Relaxed structures from a DFT study of Be on Ga's site at the As core of the 90° Shockley partial in GaAs (F-43m)

They can include metastable forms and reference structures, such as a clean host or a free molecule. Learned potentials proposed many of the starting structures, and made any amorphous part.

The defect in the dipole's cell (As288BeGa287, charge +1), relaxed in r2SCAN:
576
Lattice="19.6274 -19.6999 0.0151 21.968 19.6999 -0.0305 0 0 16.0337" pbc="T T T"
Ga 22.719 -15.989 0.009
As 22.62 -13.535 0.006
Ga 17.992 -12.71 0.009
As 10.98 -10.262 0.019
As 17.966 -10.249 0.007
Ga 20.285 -9.432 0.005
As 20.323 -6.973 0.005
As 27.205 -6.985 0
Ga 29.51 -6.187 0.018
Ga 8.599 -6.13 0.015
Ga 15.7 -6.146 0.001
Ga 22.642 -6.15 0.002
As 8.508 -3.665 0.017
As 15.826 -3.686 -0.002
As 22.764 -3.69 0
As 29.575 -3.735 0.011
Ga 3.81 -2.874 0.01
Ga 18.188 -2.871 0.003
As 18.526 -0.425 0.001
Ga 1.105 0.421 0.007
As 35.438 2.821 -0.008
As 21.146 2.874 -0.005
As 14.354 3.001 -0.005
Ga 30.63 3.578 0.034
Ga 23.483 3.707 -0.008
Ga 37.739 3.706 -0.018
Ga 16.646 3.756 -0.003
As 30.608 6.077 0.023
As 16.711 6.189 0.006
As 23.587 6.163 -0.003
Ga 32.936 6.944 -0.008
Ga 19.008 6.996 -0.002
Ga 25.921 6.97 -0.001
As 12.133 9.415 -0.011
As 19.024 9.442 0.002
As 25.951 9.434 -0.003
Ga 14.431 10.213 0.028
Ga 28.279 10.25 0.008
Ga 21.323 10.266 -0.007
As 21.28 12.722 -0.011
As 28.25 12.72 -0.008
Ga 16.681 13.483 -0.014
Ga 23.584 13.541 -0.014
As 23.473 15.999 -0.025
Ga 18.836 16.804 -0.026
As 3.46 -0.418 0.06
Ga 7.894 0.423 0.068
As 14.401 12.649 0.069
Ga 31.88 -2.954 0.205
Ga 13.899 0.619 0.246
As 32.434 -0.557 0.584
Ga 11.626 0.617 1.329
As 34.693 -0.608 1.71
Ga 12.175 -6.066 1.946
As 12.235 -3.576 1.861
As 28.794 -0.475 1.944
Ga 24.333 0.427 1.93
As 10.966 2.935 1.903
As 16.977 -16.817 2.003
Ga 19.278 -15.984 2.01
As 19.165 -13.532 2.009
As 26.042 -13.501 1.99
Ga 14.464 -12.751 2.013
Ga 21.468 -12.71 2.007
As 14.465 -10.265 2.008
As 21.437 -10.257 2.006
As 28.306 -10.254 1.991
Ga 30.616 -9.499 2.003
Ga 9.817 -9.404 2.027
Ga 16.797 -9.436 2.013
Ga 23.738 -9.429 2.007
As 30.606 -7.076 2.008
As 16.84 -6.966 2.018
As 23.769 -6.979 2.005
As 9.828 -6.908 2.015
Ga 19.177 -6.154 2.011
Ga 26.074 -6.17 2
As 5.023 -3.677 2.023
As 19.305 -3.692 2.017
As 26.168 -3.716 1.997
Ga 35.092 -3.017 1.998
Ga 21.645 -2.858 2.002
Ga 28.474 -2.929 2.006
Ga 14.674 -2.823 1.982
As 21.971 -0.41 1.983
Ga 17.489 0.428 2.023
Ga 39.257 0.43 1.952
As 4.235 2.875 1.998
As 17.717 2.879 2.004
As 24.644 2.872 1.985
Ga 34.147 3.56 1.997
Ga 20.028 3.705 2.001
Ga 27.024 3.662 1.989
Ga 6.486 3.764 1.962
Ga 13.214 3.825 1.977
As 27.093 6.133 1.998
As 34.099 6.066 1.99
As 13.269 6.241 2.005
As 20.131 6.159 2.002
Ga 29.447 6.923 2.03
Ga 8.7 7.017 1.95
Ga 15.578 6.989 2.012
Ga 22.443 6.987 2.001
As 15.58 9.423 2.027
As 22.474 9.446 2
As 29.466 9.417 2.011
Ga 17.871 10.249 2.006
Ga 24.791 10.266 1.999
As 17.827 12.696 2.001
As 24.761 12.729 1.993
Ga 20.114 13.528 1.993
Ga 27.08 13.558 1.999
As 19.999 15.981 1.978
Ga 22.28 16.815 1.975
As 21.959 19.273 1.972
Ga 32.887 -6.28 2.11
Ga 7.343 -2.81 2.06
As 15.183 -0.403 2.064
Ga 4.633 0.43 2.056
As 31.709 2.759 2.128
As 32.842 -3.853 2.226
As 7.024 -0.353 2.199
Ga 31.07 0.359 2.39
As 11.759 -0.368 3.667
Ga 35.669 0.408 3.849
Ga 11.171 -2.768 3.917
As 38.068 -0.428 3.904
Ga 27.656 0.402 3.899
Ga 9.856 3.812 3.934
As 9.845 6.238 3.948
As 20.434 -16.823 4.013
Ga 22.722 -15.987 4.015
As 15.673 -13.546 4.012
As 22.613 -13.539 4.012
Ga 17.992 -12.719 4.012
Ga 24.903 -12.715 4.008
As 10.982 -10.27 4.025
As 17.969 -10.259 4.012
As 24.863 -10.272 4.008
Ga 27.159 -9.473 4
Ga 13.303 -9.397 4.005
Ga 20.287 -9.439 4.011
As 20.327 -6.981 4.01
As 27.158 -7.042 4.006
As 13.324 -6.904 3.985
Ga 29.468 -6.328 4.011
Ga 22.641 -6.152 4.007
Ga 15.68 -6.116 4.019
Ga 8.672 -6.023 4.025
As 29.46 -3.916 3.999
As 36.227 -3.76 4.021
As 22.761 -3.696 4.004
As 15.776 -3.646 4.03
As 8.693 -3.509 4.028
Ga 3.784 -2.886 4.015
Ga 18.16 -2.852 4.017
Ga 25.079 -2.874 3.998
As 3.447 -0.428 4.013
As 25.35 -0.422 3.972
Ga 1.119 0.425 3.988
Ga 20.871 0.426 4.016
As 28.155 2.825 4.022
As 14.292 2.884 3.964
As 21.157 2.875 4.002
As 35.412 2.854 3.988
As 7.572 2.993 3.987
Ga 16.591 3.697 4.004
Ga 23.496 3.703 3.993
Ga 37.747 3.695 3.972
As 16.685 6.148 4.014
As 23.6 6.164 4
Ga 32.942 6.933 4.004
Ga 12.138 7.025 4.006
Ga 18.987 6.969 4.005
Ga 25.934 6.98 4
As 12.128 9.449 4.011
As 19.012 9.42 4.006
As 25.972 9.452 4
Ga 14.438 10.205 4.037
Ga 21.312 10.253 4.004
Ga 28.305 10.285 4.007
As 21.271 12.709 3.997
As 28.306 12.774 3.997
Ga 16.684 13.491 4.014
Ga 23.574 13.53 3.994
As 23.454 15.986 3.983
Ga 18.843 16.821 3.974
As 18.511 -0.406 4.065
Ga 14.062 0.42 4.058
Ga 30.582 3.596 4.124
As 30.6 6.087 4.07
As 14.417 12.632 4.074
Ga 31.671 -3.039 4.24
Ga 8.05 0.608 4.263
As 31.162 -0.636 4.748
Ga 10.318 0.611 5.348
As 28.863 -0.622 5.758
As 34.78 -0.48 5.919
Ga 39.24 0.421 5.918
As 10.944 2.93 5.915
As 16.956 -16.824 6.012
Ga 19.265 -15.994 6.016
As 19.156 -13.539 6.02
As 26.041 -13.5 6.024
Ga 14.504 -12.708 6.017
Ga 21.462 -12.719 6.019
As 21.429 -10.265 6.018
As 28.308 -10.255 6.004
As 14.483 -10.238 6.006
Ga 30.61 -9.477 6.032
Ga 9.819 -9.408 6.029
Ga 16.813 -9.426 6.015
Ga 23.73 -9.44 6.011
As 30.603 -7.05 6.04
As 16.853 -6.964 6.01
As 23.756 -6.991 6.014
As 9.828 -6.912 6.027
Ga 19.186 -6.152 6.013
Ga 26.062 -6.2 6.012
Ga 12.173 -6.065 6.008
As 26.13 -3.754 6.012
As 5 -3.704 6.012
As 19.314 -3.694 6.01
As 12.226 -3.571 6.004
Ga 28.432 -3.025 5.987
Ga 21.653 -2.863 6.01
Ga 35.075 -2.943 6.014
Ga 7.312 -2.833 6.013
As 21.982 -0.415 6.016
Ga 4.477 0.432 6.039
Ga 24.312 0.437 5.999
As 4.23 2.885 6.006
As 17.701 2.87 6.012
As 24.625 2.882 6.008
Ga 13.235 3.73 5.974
Ga 20.023 3.694 6.005
Ga 26.988 3.691 6.002
Ga 34.235 3.68 6.035
Ga 6.495 3.764 6.018
As 34.153 6.146 6.01
As 13.258 6.173 5.995
As 20.127 6.152 6.009
As 27.082 6.154 6.014
Ga 8.705 7.01 5.968
Ga 15.558 6.971 6.019
Ga 22.442 6.977 6.004
Ga 29.428 6.959 6.048
As 15.573 9.41 6.039
As 22.472 9.436 6.006
As 29.459 9.44 6.021
Ga 17.87 10.228 6.011
Ga 24.789 10.253 6.004
As 17.836 12.673 6.007
As 24.753 12.715 5.997
Ga 20.115 13.531 5.999
Ga 27.071 13.536 5.995
As 20.001 15.989 5.984
Ga 22.284 16.823 5.985
As 21.972 19.283 5.958
Ga 32.9 -6.284 6.093
Ga 14.639 -2.793 6.057
As 6.774 -0.412 6.097
Ga 17.336 0.427 6.068
As 32.863 -3.854 6.174
As 14.935 -0.341 6.195
As 31.909 2.815 6.153
Ga 32.549 0.431 6.458
As 10.188 -0.397 7.671
Ga 10.826 -2.795 7.918
As 25.517 -0.421 7.94
Ga 27.923 0.412 7.908
Ga 35.927 0.388 7.879
Ga 9.87 3.781 7.932
As 20.429 -16.823 8.023
Ga 22.718 -15.989 8.025
As 15.677 -13.533 8.027
As 22.62 -13.535 8.023
Ga 17.995 -12.71 8.027
Ga 24.901 -12.674 8.017
As 10.981 -10.261 8.038
As 17.967 -10.249 8.024
As 24.877 -10.233 8.017
Ga 13.312 -9.424 8.015
Ga 20.286 -9.432 8.022
Ga 27.182 -9.432 8.009
As 20.324 -6.973 8.022
As 27.203 -6.987 8.018
As 13.353 -6.946 7.992
Ga 29.507 -6.193 8.037
Ga 8.599 -6.13 8.032
Ga 15.701 -6.145 8.018
Ga 22.642 -6.15 8.02
As 36.224 -3.792 8.003
As 8.507 -3.665 8.033
As 15.827 -3.685 8.015
As 22.766 -3.689 8.018
As 29.565 -3.739 8.033
Ga 3.809 -2.874 8.026
Ga 18.189 -2.87 8.02
Ga 25.089 -2.861 8.012
As 18.528 -0.424 8.019
As 38.227 -0.438 7.96
Ga 1.103 0.421 8.025
Ga 20.857 0.427 8.003
As 35.444 2.823 8.021
As 7.623 2.89 8
As 21.147 2.874 8.013
As 28.194 2.853 7.986
As 14.354 3.002 8.012
Ga 23.484 3.708 8.012
Ga 37.751 3.708 8.003
Ga 16.645 3.756 8.013
As 30.606 6.094 8.049
As 9.838 6.211 7.967
As 16.711 6.19 8.022
As 23.587 6.163 8.015
Ga 32.942 6.946 8.019
Ga 12.139 6.988 7.997
Ga 19.008 6.997 8.014
Ga 25.921 6.97 8.02
As 12.132 9.416 8.007
As 19.023 9.443 8.019
As 25.951 9.434 8.015
Ga 14.43 10.214 8.045
Ga 28.279 10.249 8.028
Ga 21.323 10.266 8.01
As 21.28 12.722 8.005
As 28.25 12.719 8.01
Ga 16.687 13.469 8.007
Ga 23.584 13.541 8.002
As 23.471 15.999 7.992
Ga 18.845 16.798 7.994
As 3.458 -0.418 8.077
Ga 7.893 0.423 8.083
Ga 30.601 3.605 8.115
As 14.401 12.65 8.089
Ga 31.878 -3.01 8.24
Ga 13.899 0.619 8.263
As 32.429 -0.621 8.752
Ga 11.626 0.617 9.344
As 34.725 -0.614 9.759
As 12.235 -3.576 9.878
As 10.966 2.935 9.919
As 16.978 -16.817 10.028
Ga 19.279 -15.983 10.029
As 19.166 -13.532 10.028
As 26.042 -13.501 10.007
Ga 14.465 -12.751 10.033
Ga 21.469 -12.71 10.025
As 14.465 -10.266 10.026
As 21.437 -10.256 10.023
As 28.307 -10.253 10.009
Ga 30.616 -9.499 10.021
Ga 9.818 -9.404 10.047
Ga 16.798 -9.436 10.031
Ga 23.739 -9.429 10.024
As 30.606 -7.074 10.028
As 16.84 -6.966 10.035
As 23.77 -6.978 10.023
As 9.828 -6.908 10.032
Ga 19.177 -6.153 10.029
Ga 26.076 -6.17 10.02
Ga 12.175 -6.065 9.964
As 5.022 -3.677 10.039
As 19.306 -3.692 10.034
As 26.171 -3.715 10.017
Ga 35.101 -3.033 10.025
Ga 21.646 -2.858 10.02
Ga 28.477 -2.927 10.038
Ga 14.673 -2.823 9.999
As 28.815 -0.476 9.98
As 21.976 -0.409 10.001
Ga 17.488 0.429 10.04
Ga 24.34 0.426 9.953
Ga 39.262 0.431 9.989
As 4.234 2.875 10.015
As 17.717 2.879 10.02
As 24.646 2.873 10.005
Ga 34.15 3.557 10.034
Ga 20.028 3.706 10.018
Ga 27.027 3.662 10.024
Ga 6.486 3.764 9.978
Ga 13.214 3.825 9.993
As 27.094 6.133 10.018
As 34.101 6.064 10.014
As 13.269 6.241 10.022
As 20.13 6.159 10.019
Ga 8.7 7.018 9.967
Ga 15.578 6.989 10.028
Ga 22.442 6.988 10.019
As 15.581 9.423 10.043
As 22.474 9.446 10.017
As 29.466 9.418 10.032
Ga 17.872 10.248 10.026
Ga 24.79 10.266 10.017
As 17.828 12.695 10.026
As 24.761 12.729 10.01
Ga 20.115 13.526 10.012
Ga 27.08 13.558 10.016
As 20.001 15.98 10.001
Ga 22.282 16.814 9.995
As 21.963 19.273 9.995
Ga 32.89 -6.286 10.137
Ga 7.342 -2.81 10.076
As 15.183 -0.403 10.081
Ga 4.633 0.43 10.072
Ga 29.447 6.924 10.066
As 7.023 -0.353 10.214
As 31.714 2.757 10.168
As 32.847 -3.859 10.272
Ga 31.066 0.368 10.542
As 11.758 -0.368 11.683
Ga 11.17 -2.768 11.934
As 38.062 -0.43 11.931
Ga 27.668 0.403 11.934
Ga 35.657 0.394 11.939
As 20.436 -16.822 12.032
Ga 22.723 -15.985 12.032
As 15.671 -13.547 12.032
As 22.614 -13.538 12.03
Ga 17.99 -12.72 12.03
Ga 24.904 -12.713 12.025
As 10.982 -10.271 12.043
As 17.968 -10.26 12.03
As 24.865 -10.269 12.026
Ga 27.161 -9.468 12.017
Ga 13.301 -9.398 12.023
Ga 20.286 -9.439 12.028
As 20.327 -6.981 12.027
As 27.164 -7.036 12.024
As 13.323 -6.905 12.002
Ga 29.474 -6.316 12.032
Ga 22.641 -6.151 12.025
Ga 15.679 -6.116 12.036
Ga 8.671 -6.022 12.042
As 29.475 -3.903 12.023
As 22.762 -3.696 12.021
As 15.776 -3.646 12.047
As 8.692 -3.508 12.044
Ga 3.785 -2.886 12.033
Ga 18.159 -2.852 12.033
Ga 25.08 -2.873 12.018
As 3.45 -0.428 12.032
As 25.36 -0.422 11.993
Ga 1.123 0.426 12.009
Ga 20.87 0.426 12.032
As 28.174 2.825 12.045
As 35.41 2.846 12.021
As 14.292 2.884 11.981
As 21.156 2.875 12.018
As 7.572 2.993 12.004
Ga 16.591 3.697 12.02
Ga 23.495 3.702 12.012
Ga 37.738 3.693 11.995
Ga 9.857 3.812 11.951
As 16.684 6.148 12.031
As 9.845 6.238 11.965
As 23.6 6.164 12.017
Ga 32.938 6.931 12.029
Ga 12.138 7.025 12.023
Ga 18.987 6.969 12.023
Ga 25.934 6.98 12.02
As 12.128 9.448 12.028
As 19.012 9.42 12.024
As 25.972 9.453 12.017
Ga 21.312 10.253 12.021
Ga 28.304 10.288 12.026
As 21.272 12.709 12.016
As 28.306 12.776 12.014
Ga 16.683 13.498 12.038
Ga 23.574 13.53 12.011
As 23.455 15.986 12.001
Ga 18.841 16.822 11.997
As 36.224 -3.754 12.057
As 18.511 -0.406 12.081
Ga 14.061 0.42 12.074
As 30.603 6.072 12.093
Ga 14.44 10.202 12.055
As 14.42 12.627 12.097
Ga 30.625 3.574 12.209
Ga 31.672 -2.985 12.282
Ga 8.05 0.608 12.278
As 31.246 -0.588 12.885
Ga 10.319 0.611 13.366
As 28.891 -0.614 13.785
As 34.625 -0.45 13.946
Ga 39.24 0.419 13.938
As 10.944 2.93 13.932
As 16.956 -16.825 14.03
Ga 19.263 -15.994 14.034
As 19.156 -13.539 14.037
As 26.042 -13.5 14.041
Ga 14.491 -12.719 14.035
Ga 21.462 -12.719 14.036
As 21.43 -10.264 14.035
As 28.308 -10.255 14.021
As 14.479 -10.245 14.023
Ga 30.61 -9.476 14.049
Ga 9.818 -9.407 14.046
Ga 16.808 -9.43 14.031
Ga 23.731 -9.438 14.028
As 16.851 -6.967 14.027
As 23.758 -6.99 14.03
As 9.828 -6.912 14.044
Ga 19.184 -6.153 14.029
Ga 26.064 -6.195 14.029
Ga 12.172 -6.065 14.025
As 26.136 -3.75 14.029
As 5.001 -3.703 14.029
As 19.312 -3.695 14.026
As 12.226 -3.571 14.02
Ga 28.437 -3.011 14.006
Ga 21.651 -2.863 14.026
Ga 35.053 -2.885 14.029
Ga 7.313 -2.833 14.03
As 21.979 -0.416 14.031
Ga 24.307 0.437 14.014
As 4.231 2.886 14.023
As 17.7 2.87 14.028
As 24.625 2.881 14.024
Ga 13.236 3.73 13.991
Ga 20.022 3.694 14.021
Ga 26.991 3.687 14.017
Ga 6.496 3.764 14.035
As 34.143 6.124 14.027
As 13.258 6.172 14.012
As 20.126 6.152 14.026
As 27.084 6.152 14.03
Ga 8.705 7.011 13.985
Ga 15.558 6.969 14.036
Ga 22.441 6.977 14.021
As 22.472 9.436 14.023
As 29.459 9.439 14.038
Ga 17.869 10.23 14.029
Ga 24.789 10.253 14.021
As 17.836 12.674 14.027
As 24.753 12.715 14.014
Ga 20.115 13.532 14.017
Ga 27.071 13.537 14.012
As 20.002 15.989 14.004
Ga 22.283 16.824 14.003
As 21.973 19.284 13.976
As 30.604 -7.051 14.057
Ga 32.898 -6.28 14.11
Ga 14.638 -2.793 14.073
As 6.776 -0.412 14.114
Ga 4.48 0.433 14.056
Ga 17.335 0.428 14.084
Ga 34.176 3.647 14.054
Ga 29.433 6.957 14.064
As 15.574 9.408 14.057
As 32.863 -3.858 14.193
As 14.935 -0.341 14.211
As 31.918 2.648 14.171
Be 32.548 0.402 14.444
As 10.188 -0.397 15.69
Ga 10.826 -2.795 15.935
Ga 27.913 0.411 15.9
Ga 35.887 0.379 15.852
Ga 9.871 3.781 15.949
As 20.43 -16.823 16.039
As 15.674 -13.535 16.041
Ga 24.901 -12.673 16.034
As 24.878 -10.232 16.034
Ga 13.31 -9.425 16.03
Ga 27.182 -9.43 16.025
As 13.352 -6.947 16.009
As 36.211 -3.777 16.008
Ga 25.087 -2.859 16.026
As 25.508 -0.42 15.955
As 38.202 -0.436 15.966
Ga 20.855 0.427 16.018
As 7.624 2.89 16.017
As 28.201 2.85 15.996
As 9.839 6.21 15.984
Ga 12.139 6.988 16.014
